Relaxed structures from a DFT study of these cases:
- solid Zr(C5Me5)(iPr-famd)Cl2; molecular crystal, 4 formula units per primitive cell, an ordered model of a disordered crystal
- gaseous Zr(C5Me5)(iPr-famd)Cl2; 4 formula units per primitive cell, an ordered model of a disordered crystal

They can include metastable forms, forms that only their symmetry keeps from distorting, and reference structures, such as a clean host or a free molecule. Many lattices were held, and may come from another functional.

The crystal (ZrC17H30N2Cl2), relaxed in rev-vdW-DF2 with the lattice free:
{"group": "P2_12_12_1", "cell": {"a": 9.313, "b": 14.184, "c": 15.092}, "sites": [["C", "4a", 0.0153, 0.5752, 0.9887], ["C", "4a", 0.036, 0.423, 0.5306], ["C", "4a", 0.0619, 0.1323, 0.0166], ["C", "4a", 0.0922, 0.8325, 0.3143], ["C", "4a", 0.1042, 0.8662, 0.5446], ["C", "4a", 0.1156, 0.956, 0.9812], ["C", "4a", 0.1278, 0.4255, 0.1917], ["C", "4a", 0.1376, 0.0437, 0.5023], ["C", "4a", 0.1445, 0.4207, 0.2926], ["C", "4a", 0.1505, 0.249, 0.7107], ["C", "4a", 0.1587, 0.0496, 0.0029], ["C", "4a", 0.1738, 0.2447, 0.8111], ["C", "4a", 0.1894, 0.95, 0.5159], ["C", "4a", 0.2279, 0.3552, 0.1456], ["C", "4a", 0.2283, 0.3397, 0.8457], ["C", "4a", 0.242, 0.898, 0.9804], ["C", "4a", 0.2448, 0.7935, 0.966], ["Cl", "4a", 0.055, 0.0029, 0.7655], ["Cl", "4a", 0.1068, 0.1196, 0.278], ["H", "4a", 0.0101, 0.3742, 0.9715], ["H", "4a", 0.0352, 0.1392, 0.0877], ["H", "4a", 0.037, 0.5999, 0.9205], ["H", "4a", 0.0393, 0.625, 0.5203], ["H", "4a", 0.0402, 0.3535, 0.5626], ["H", "4a", 0.0404, 0.6333, 0.0344], ["H", "4a", 0.0409, 0.7732, 0.2789], ["H", "4a", 0.067, 0.3015, 0.6954], ["H", "4a", 0.0695, 0.229, 0.8426], ["H", "4a", 0.0704, 0.4707, 0.3247], ["H", "4a", 0.0898, 0.4166, 0.4658], ["H", "4a", 0.0907, 0.5172, 0.0024], ["H", "4a", 0.0995, 0.472, 0.5714], ["H", "4a", 0.1136, 0.8568, 0.6171], ["H", "4a", 0.1136, 0.1986, 0.9962], ["H", "4a", 0.1175, 0.1799, 0.6846], ["H", "4a", 0.1212, 0.3489, 0.3169], ["H", "4a", 0.143, 0.8012, 0.5126], ["H", "4a", 0.1478, 0.2308, 0.4461], ["H", "4a", 0.1499, 0.3955, 0.8308], ["H", "4a", 0.1561, 0.4976, 0.17], ["H", "4a", 0.1597, 0.6297, 0.6633], ["H", "4a", 0.1689, 0.771, 0.9142], ["H", "4a", 0.1697, 0.6408, 0.3136], ["H", "4a", 0.2036, 0.2823, 0.166], ["H", "4a", 0.2158, 0.7561, 0.0277], ["H", "4a", 0.2164, 0.3598, 0.073], ["H", "4a", 0.2447, 0.5615, 0.812], ["H", "4a", 0.2461, 0.3375, 0.9179], ["H", "4a", 0.2496, 0.729, 0.1771], ["N", "4a", 0.022, 0.9112, 0.3356], ["N", "4a", 0.2303, 0.8327, 0.3369], ["Zr", "4a", 0.2272, 0.9889, 0.3552]]}

A free molecule (17 C, 2 Cl, 30 H, 2 N and 1 Zr atoms), relaxed in rev-vdW-DF2:
52
pbc="F F F"
H 1.802 2.356 2.904
H 3.507 2.449 2.402
H 2.688 0.865 2.497
H 1.661 3.615 -0.695
H 2.926 4.073 0.479
H 1.221 4.047 0.985
H -2.647 -0.068 2.712
H -3.979 1.118 2.666
H -2.325 1.654 3.038
H -2.51 3.371 1.066
H -4.145 2.778 0.694
H -2.886 2.755 -0.571
H -2.932 -2.015 -0.55
H -2.243 -1.889 1.087
H -2.307 -3.464 0.266
H -1.065 -2.196 -3.919
H -2.384 -2.396 -2.754
H -1.289 -3.758 -3.1
H -0.311 -1.113 2.171
H 1.454 -1.277 2.07
H 0.436 -2.727 2.219
H 2.086 -3.135 -3.404
H 2.683 -1.469 -3.194
H 1.199 -1.768 -4.114
H 3.028 -0.905 0.608
H 3.42 -0.875 -1.125
H 3.492 -2.405 -0.222
H 2.908 1.625 0.123
H -3.286 0.482 0.356
H -0.391 2.447 1.726
Cl -2.054 0.595 -2.506
Cl 1.539 1.255 -2.63
N 0.914 1.288 0.488
N -1.281 0.883 0.568
C 2.556 1.923 2.226
C 1.971 3.538 0.357
C -2.918 0.958 2.422
C -3.074 2.61 0.502
C -2.133 -2.384 0.111
C -1.339 -2.663 -2.963
C 0.503 -1.727 1.756
C 1.776 -2.088 -3.235
C 2.929 -1.462 -0.334
C 2.126 2.067 0.762
C -2.668 1.194 0.928
C -0.263 1.613 1.011
C -0.775 -2.143 -0.472
C -0.428 -2.24 -1.852
C 0.411 -1.833 0.265
C 0.976 -1.984 -1.973
C 1.494 -1.735 -0.665
Zr -0.071 0.159 -1.187

A free molecule (17 C, 2 Cl, 30 H, 2 N and 1 Zr atoms), relaxed in rev-vdW-DF2:
52
pbc="F F F"
H -2.965 -2.068 2.065
H -2.335 -3.726 2.2
H -2.353 -2.904 0.616
H 0.482 -1.647 3.647
H -0.62 -3.008 3.993
H -1.26 -1.349 3.926
H -2.898 2.414 -0.352
H -3.098 3.724 0.843
H -3.385 2.033 1.319
H -1.64 2.359 3.25
H -1.341 4.028 2.712
H 0.019 2.876 2.823
H 4.324 -0.979 -1.319
H 3.801 -1.871 -2.766
H 3.43 -2.497 -1.14
H -0.408 -2.98 -1.029
H 1.32 -3.312 -0.768
H 0.634 -3.4 -2.405
H 3.456 1.495 -3.379
H 4.092 1.285 -1.731
H 2.911 2.564 -2.062
H -1.857 -0.73 -2.963
H -2.054 0.403 -1.605
H -1.877 -1.333 -1.289
H 0.671 3.026 -1.922
H -0.948 2.292 -1.989
H 0.04 2.4 -3.461
H -0.048 -2.935 1.587
H -0.68 3.234 0.463
H -1.998 0.206 2.257
Cl 2.241 2.253 0.857
Cl 2.607 -1.325 1.509
N -0.542 -0.973 1.224
N -0.766 1.213 0.826
C -2.19 -2.759 1.695
C -0.53 -2.041 3.474
C -2.748 2.689 0.703
C -1.044 2.978 2.56
C 3.507 -1.582 -1.741
C 0.598 -2.842 -1.452
C 3.188 1.53 -2.308
C -1.533 -0.509 -1.93
C 0.08 2.215 -2.373
C -0.786 -2.212 1.972
C -1.274 2.561 1.103
C -1.194 0.151 1.5
C 2.214 -0.827 -1.769
C 0.907 -1.393 -1.672
C 2.07 0.575 -2.024
C -0.047 -0.345 -1.868
C 0.675 0.872 -2.084
Zr 1.149 0.169 0.279

A free molecule (17 C, 2 Cl, 30 H, 2 N and 1 Zr atoms), relaxed in rev-vdW-DF2:
52
pbc="F F F"
H -1.974 1.928 -3.188
H -3.694 1.783 -2.763
H -2.647 0.337 -2.748
H -2.195 3.347 0.341
H -3.443 3.564 -0.918
H -1.723 3.75 -1.337
H 2.646 0.052 -2.769
H 3.842 1.377 -2.792
H 2.145 1.706 -3.204
H 2.105 3.544 -1.352
H 3.798 3.175 -0.947
H 2.544 3.092 0.322
H -2.789 -1.372 3.005
H -3.033 -2.891 2.107
H -3.345 -1.325 1.325
H -1.235 -1.581 -1.896
H -2.669 -1.517 -0.849
H -1.914 -3.081 -1.222
H -0.136 -2.836 4.3
H -0.939 -1.248 4.288
H 0.833 -1.344 4.281
H 1.563 -3.268 -1.236
H 2.484 -1.794 -0.87
H 1.043 -1.704 -1.905
H 2.649 -1.665 2.984
H 3.194 -1.677 1.299
H 2.722 -3.201 2.085
H -3.102 1.158 -0.425
H 3.205 0.819 -0.449
H 0.115 2.276 -2.021
Cl 1.881 1.151 2.424
Cl -1.728 1.345 2.439
N -1.062 1.099 -0.676
N 1.169 0.979 -0.684
C -2.686 1.412 -2.522
C -2.432 3.175 -0.719
C 2.802 1.117 -2.544
C 2.753 2.896 -0.739
C -2.676 -1.85 2.023
C -1.703 -2.019 -1.003
C -0.082 -1.812 3.891
C 1.468 -2.19 -1.015
C 2.477 -2.127 2.003
C -2.356 1.68 -1.049
C 2.514 1.418 -1.068
C 0.077 1.516 -1.218
C -1.253 -1.828 1.556
C -0.818 -1.9 0.199
C -0.09 -1.84 2.392
C 0.611 -1.977 0.193
C 1.061 -1.952 1.547
Zr 0.021 0.301 1.127
